Relaxed structures from a DFT study of interstitial Au in HfO2 (P21/c)

They can include metastable forms and reference structures, such as a clean host or a free molecule. Learned potentials proposed many of the starting structures, and made any amorphous part.

A periodic cell (AuHf48O96, charge +3), relaxed in r2SCAN:
145
Lattice="-4.2421 10.3633 -5.2226 4.2421 10.3633 5.2226 11.0983 -5.1817 -5.2226" pbc="T T T"
Hf 7.741 7.553 -8.918
O 6.175 6.43 -7.969
O 6.684 3.925 -7.748
O 6.667 9.102 -7.744
O 8.491 1.719 -7.014
O 3.354 6.912 -7.004
O 8.479 6.929 -7.021
Hf 5.115 2.819 -6.754
Hf 5.085 7.976 -6.758
Hf -0.031 7.986 -6.744
Hf 7.307 5.39 -6.351
Hf 7.296 0.214 -6.31
Hf 2.194 5.401 -6.289
Hf 7.297 10.543 -6.273
Hf 2.18 10.567 -6.313
O 9.038 4.33 -6.053
O 3.93 9.52 -6.057
O 9.032 -0.867 -6.036
O 3.926 4.331 -6.033
O -1.194 9.505 -6.031
O 9.038 9.521 -6.039
O 5.753 6.513 -5.37
O 10.853 -3.848 -5.345
O 5.734 1.34 -5.338
O 10.836 1.32 -5.272
O 0.621 6.531 -5.308
O 10.837 6.534 -5.326
O 0.618 11.692 -5.323
O 5.732 11.705 -5.298
O 10.849 11.699 -5.349
O 6.246 3.845 -5.129
O 1.12 9.027 -5.094
O 6.237 9.022 -5.146
O 8.021 0.843 -4.387
O 8.043 6.018 -4.435
O 2.936 6.058 -4.36
O -2.186 11.217 -4.402
O 2.931 11.206 -4.405
O 8.039 11.207 -4.387
Hf 4.673 4.964 -4.166
Hf 4.672 10.184 -4.17
Hf 9.775 15.326 -4.155
Hf 9.713 -0.259 -4.131
Hf 9.73 4.974 -4.12
Hf -0.467 10.149 -4.131
Hf 9.789 10.16 -4.13
Hf 6.964 7.565 -3.785
Hf 6.861 2.376 -3.704
Hf 1.756 7.589 -3.717
Hf 11.978 7.561 -3.696
Hf 1.776 12.713 -3.7
Hf 12 12.741 -3.7
Hf 6.884 12.751 -3.686
Hf 11.656 2.378 -3.503
O 8.667 8.599 -3.462
O 8.588 -1.77 -3.436
O 8.608 3.421 -3.412
O 3.497 3.468 -3.418
O -1.598 8.612 -3.418
O 3.544 8.627 -3.42
O 3.489 13.798 -3.422
O 8.614 13.815 -3.439
O -1.635 13.856 -3.427
O 5.375 6.459 -2.796
O 5.285 1.26 -2.724
O 0.259 6.425 -2.678
O 10.416 6.415 -2.711
O 0.174 11.623 -2.71
O 5.302 11.624 -2.7
O 10.427 11.623 -2.726
O 5.285 16.802 -2.696
O 10.277 1.196 -2.638
O 5.934 9.167 -2.583
O 5.784 -1.26 -2.495
O 0.666 3.902 -2.502
O 5.794 3.948 -2.51
O 0.711 9.095 -2.454
O 10.926 9.104 -2.497
O 0.697 14.286 -2.511
O 5.794 14.297 -2.475
O 10.835 3.904 -2.425
O 2.499 1.742 -1.789
O 12.667 1.736 -1.801
O 7.544 1.765 -1.759
O 2.619 6.873 -1.76
O 7.602 6.942 -1.809
O 12.714 6.896 -1.804
O 2.506 12.053 -1.794
O 7.623 12.134 -1.785
O 2.469 17.297 -1.803
Hf 4.555 7.986 -1.718
Hf -0.931 2.783 -1.527
Hf 4.233 2.802 -1.525
Hf -0.913 7.983 -1.502
Hf 9.35 7.987 -1.517
Hf -0.906 13.195 -1.521
Hf 4.228 13.174 -1.526
Hf 9.247 2.799 -1.436
Hf 1.332 0.216 -1.083
Hf 1.246 5.265 -1.095
Hf 6.481 5.39 -1.101
Hf 11.538 5.399 -1.055
Hf 1.247 10.638 -1.094
Hf 6.498 10.622 -1.09
Hf 1.338 15.759 -1.09
O 13.275 4.306 -0.861
O 3.066 9.481 -0.862
O 3.033 4.329 -0.794
O 8.168 4.346 -0.786
O 8.19 9.521 -0.834
O 3.056 14.691 -0.819
O 4.931 6.509 -0.17
O 9.965 6.518 -0.092
O 4.865 11.698 -0.098
Au 2.556 7.773 0.001
O 0.248 3.847 0.1
O 5.374 3.829 0.104
O 10.458 3.851 0.149
O 5.375 9.043 0.05
O 10.477 9.023 0.116
O 0.253 14.217 0.102
O 5.358 14.212 0.124
O 0.25 19.378 0.087
O 0.182 9.036 0.172
O 7.173 6.033 0.832
O 12.285 6.032 0.812
O 2.08 11.216 0.795
O 7.178 11.23 0.815
O 2.064 16.403 0.81
O 2.047 6.064 0.863
Hf 3.866 4.907 1.096
Hf 8.904 4.974 1.13
Hf 8.914 10.149 1.089
Hf 3.867 10.28 1.097
Hf 3.781 15.329 1.085
Hf 11.095 7.544 1.533
Hf 6.025 7.562 1.503
Hf 6.043 12.762 1.528
O 7.72 8.645 1.793
O 2.494 8.673 1.761
O 2.614 13.803 1.79
O 4.402 6.45 2.456
O 4.446 11.643 2.504
O 4.854 9.12 2.68
Hf 3.356 7.957 3.718

A periodic cell (AuHf48O96, charge +1), relaxed in r2SCAN:
145
Lattice="-4.2421 10.3633 -5.2226 4.2421 10.3633 5.2226 11.0983 -5.1817 -5.2226" pbc="T T T"
Hf 7.729 7.593 -8.914
O 6.15 6.429 -7.928
O 6.647 3.92 -7.703
O 6.647 9.152 -7.742
O 8.525 1.67 -7.08
O 3.359 6.932 -7.012
O 8.268 7.195 -6.859
Hf 0.006 7.959 -6.793
Hf 5.087 8.012 -6.756
Hf 5.063 2.792 -6.746
Hf 7.316 0.219 -6.315
Hf 2.201 5.396 -6.316
Hf 2.227 10.578 -6.35
Hf 7.286 10.612 -6.311
Hf 7.09 5.384 -6.217
O -1.171 9.505 -6.101
O 3.946 9.525 -6.052
O 9.041 -0.863 -6.031
O 3.928 4.337 -6.041
O 9.069 9.636 -6.046
O 8.811 4.032 -5.877
O 0.651 11.674 -5.366
O 10.859 -3.837 -5.314
O 5.746 1.345 -5.339
O 10.873 1.33 -5.343
O 0.619 6.505 -5.344
O 5.654 6.541 -5.291
O 10.881 6.597 -5.311
O 5.726 11.707 -5.328
O 10.858 11.729 -5.322
O 1.174 8.987 -5.184
O 6.166 3.86 -5.072
O 6.245 9.035 -5.119
O 8.059 0.893 -4.422
O 2.905 6.001 -4.395
O 8.028 6.025 -4.424
O -2.139 11.239 -4.403
O 2.932 11.207 -4.413
O 8.024 11.231 -4.389
Hf -0.367 10.085 -4.293
Hf 9.77 -0.2 -4.139
Hf 9.762 4.948 -4.083
Hf 4.609 4.957 -4.082
Hf 4.664 10.142 -4.132
Hf 9.764 10.187 -4.108
Hf 9.769 15.321 -4.129
Hf 6.871 2.378 -3.69
Hf 11.995 2.379 -3.703
Hf 1.779 7.545 -3.708
Hf 6.882 7.568 -3.692
Hf 11.992 7.57 -3.693
Hf 1.794 12.74 -3.707
Hf 6.858 12.746 -3.695
Hf 11.998 12.727 -3.715
O -1.549 8.527 -3.538
O 8.615 8.626 -3.451
O 8.599 -1.719 -3.433
O 3.472 3.43 -3.413
O 8.568 3.494 -3.362
O 3.516 8.601 -3.449
O -1.62 13.81 -3.402
O 3.499 13.803 -3.433
O 8.591 13.809 -3.429
O 0.218 11.604 -2.762
O 5.31 1.257 -2.739
O 10.407 1.285 -2.73
O 0.208 6.409 -2.722
O 5.307 6.429 -2.705
O 10.409 6.434 -2.718
O 5.292 11.611 -2.717
O 10.413 11.628 -2.712
O 5.308 16.803 -2.733
O 5.807 -1.248 -2.536
O 0.687 3.911 -2.493
O 5.78 3.919 -2.476
O 10.908 3.936 -2.503
O 0.774 9.06 -2.549
O 5.806 9.102 -2.502
O 10.913 9.112 -2.5
O 0.684 14.3 -2.485
O 5.791 14.293 -2.499
Au -1.536 10.617 -1.959
O 2.493 1.721 -1.79
O 7.62 1.733 -1.803
O 12.703 1.766 -1.792
O 2.515 6.891 -1.798
O 7.616 6.913 -1.799
O 12.722 6.919 -1.796
O 2.498 12.095 -1.799
O 7.588 12.103 -1.787
O 2.505 17.285 -1.805
Hf -0.844 7.906 -1.57
Hf -0.891 2.808 -1.518
Hf 4.222 2.791 -1.517
Hf 9.34 2.819 -1.509
Hf 4.233 7.973 -1.527
Hf 9.342 7.991 -1.527
Hf 4.23 13.166 -1.518
Hf -0.899 13.319 -1.463
Hf 1.312 0.218 -1.084
Hf 1.349 5.377 -1.086
Hf 6.441 5.396 -1.081
Hf 11.559 5.405 -1.082
Hf 1.362 10.568 -1.081
Hf 6.432 10.572 -1.085
Hf 1.342 15.782 -1.086
O 3.061 4.307 -0.801
O 8.161 4.323 -0.799
O 13.289 4.334 -0.817
O 3.059 9.494 -0.82
O 8.174 9.519 -0.84
O 3.055 14.682 -0.828
O 4.865 6.509 -0.104
O 9.981 6.521 -0.112
O 4.856 11.689 -0.104
O 0.254 3.849 0.12
O 5.361 3.832 0.126
O 10.477 3.853 0.11
O 0.199 9.046 0.092
O 5.362 9.022 0.107
O 10.481 9.031 0.096
O 5.362 14.195 0.109
O 0.242 14.261 0.127
O 0.26 19.409 0.121
O 2.064 6.034 0.826
O 7.169 6.033 0.823
O 12.292 6.043 0.817
O 2.061 11.21 0.818
O 7.169 11.213 0.817
O 2.062 16.382 0.801
Hf 3.798 4.969 1.094
Hf 8.902 4.97 1.085
Hf 3.793 10.144 1.093
Hf 8.903 10.147 1.071
Hf 3.794 15.317 1.076
Hf 6.003 7.558 1.519
Hf 11.123 7.563 1.511
Hf 5.991 12.722 1.529
O 2.616 8.631 1.787
O 7.745 8.612 1.759
O 2.627 13.805 1.791
O 4.427 6.443 2.506
O 4.423 11.609 2.514
O 4.927 9.109 2.724
Hf 3.35 7.995 3.7

A periodic cell (AuHf48O96, charge -1), relaxed in r2SCAN:
145
Lattice="-4.2421 10.3633 -5.2226 4.2421 10.3633 5.2226 11.0983 -5.1817 -5.2226" pbc="T T T"
Hf 7.737 7.586 -8.931
O 6.087 6.446 -7.958
O 6.628 9.165 -7.752
O 6.625 3.923 -7.726
O 8.468 1.658 -7.113
Au 9.427 5.212 -6.96
O 3.346 6.938 -7.011
O 8.256 7.188 -6.938
Hf 5.068 2.781 -6.754
Hf -0.001 8.006 -6.756
Hf 5.049 8.055 -6.769
Hf 7.291 0.193 -6.328
Hf 2.192 5.409 -6.291
Hf 6.975 5.458 -6.313
Hf 7.285 10.609 -6.318
O 9.046 -0.858 -6.056
O -1.174 9.535 -6.075
O 3.929 9.553 -6.062
O 9.053 9.593 -6.063
O 3.919 4.336 -6.048
O 5.764 1.359 -5.386
O 0.643 11.674 -5.36
O 10.856 11.713 -5.353
O 10.843 -3.853 -5.323
O 10.907 1.28 -5.317
O 0.603 6.517 -5.318
O 5.599 6.595 -5.308
O 10.912 6.606 -5.31
O 5.738 11.713 -5.307
O 1.161 9.023 -5.162
O 6.165 3.917 -5.112
O 6.235 9.051 -5.122
O 8.875 3.134 -5.023
O 7.994 6.029 -4.543
O 2.974 11.283 -4.465
O 7.993 0.756 -4.396
O 2.895 6.016 -4.388
O -2.176 11.216 -4.38
O 8.03 11.224 -4.399
Hf 9.687 4.864 -4.155
Hf -0.414 10.092 -4.187
Hf 9.744 15.312 -4.162
Hf 9.766 -0.201 -4.147
Hf 4.599 4.947 -4.077
Hf 4.654 10.148 -4.135
Hf 9.763 10.161 -4.134
Hf 4.649 15.321 -4.056
Hf 7.197 2.547 -3.811
Hf 11.982 2.368 -3.709
Hf 6.876 7.549 -3.718
Hf 11.978 7.543 -3.701
Hf 1.738 7.564 -3.692
Hf 1.785 12.732 -3.69
Hf 6.858 12.73 -3.685
Hf 12.007 12.714 -3.749
O -1.515 8.424 -3.628
O 8.596 -1.751 -3.457
O 8.605 8.611 -3.457
O 3.445 3.436 -3.426
O 3.499 8.623 -3.449
O -1.616 13.801 -3.44
O 8.579 13.802 -3.442
O 3.455 13.853 -3.3
O 8.347 4 -2.894
O 0.244 11.632 -2.759
O 10.388 11.616 -2.75
O 5.327 1.281 -2.748
O 10.379 1.299 -2.73
O 0.198 6.401 -2.69
O 5.314 6.436 -2.734
O 10.412 6.411 -2.72
O 5.29 11.605 -2.707
O 5.302 16.822 -2.694
O 5.821 -1.235 -2.527
O 0.682 3.901 -2.491
O 5.739 3.931 -2.49
O 10.887 3.891 -2.503
O 0.763 9.068 -2.538
O 5.812 9.092 -2.507
O 10.9 9.093 -2.51
O 0.668 14.296 -2.485
O 5.797 14.285 -2.469
O 7.691 1.738 -1.903
O 2.488 1.721 -1.793
O 12.712 1.745 -1.797
O 2.525 6.889 -1.806
O 7.638 6.857 -1.834
O 12.715 6.909 -1.788
O 2.52 12.054 -1.786
O 7.59 12.092 -1.792
O 2.51 17.29 -1.784
Hf -0.895 2.8 -1.522
Hf 4.25 2.774 -1.545
Hf -0.944 7.888 -1.483
Hf 4.24 7.963 -1.536
Hf 9.336 7.966 -1.535
Hf -0.909 13.249 -1.5
Hf 4.216 13.156 -1.483
Hf 9.339 2.876 -1.438
Hf 6.457 0.281 -1.167
Hf 1.32 0.216 -1.082
Hf 6.484 5.345 -1.091
Hf 1.357 5.374 -1.091
Hf 11.535 5.404 -1.105
Hf 1.325 10.544 -1.08
Hf 6.442 10.555 -1.079
Hf 1.338 15.762 -1.095
O 3.071 4.302 -0.819
O 13.267 4.319 -0.834
O 3.07 9.485 -0.82
O 8.176 9.501 -0.839
O 3.047 14.673 -0.791
O 8.058 4.167 -0.522
O 4.905 6.486 -0.135
O 9.957 6.501 -0.108
O 4.873 11.672 -0.089
O 0.251 3.834 0.107
O 5.361 3.821 0.128
O 10.478 3.87 0.141
O 0.299 9.037 0.123
O 5.373 9.009 0.105
O 10.469 9.009 0.089
O 0.229 14.243 0.112
O 5.351 14.197 0.128
O 0.24 19.398 0.102
O 2.092 6.038 0.816
O 12.269 6.034 0.804
O 7.199 6.076 0.826
O 2.077 11.207 0.827
O 7.189 11.22 0.81
O 2.022 16.327 0.811
Hf 3.809 4.962 1.072
Hf 3.786 10.132 1.085
Hf 8.949 10.196 1.084
Hf 3.782 15.317 1.103
Hf 6.032 7.565 1.52
Hf 11.105 7.556 1.511
Hf 5.986 12.713 1.533
O 2.624 8.615 1.79
O 7.754 8.658 1.79
O 2.623 13.787 1.794
O 4.448 6.445 2.484
O 4.418 11.601 2.514
O 4.932 9.11 2.723
Hf 3.354 7.987 3.68
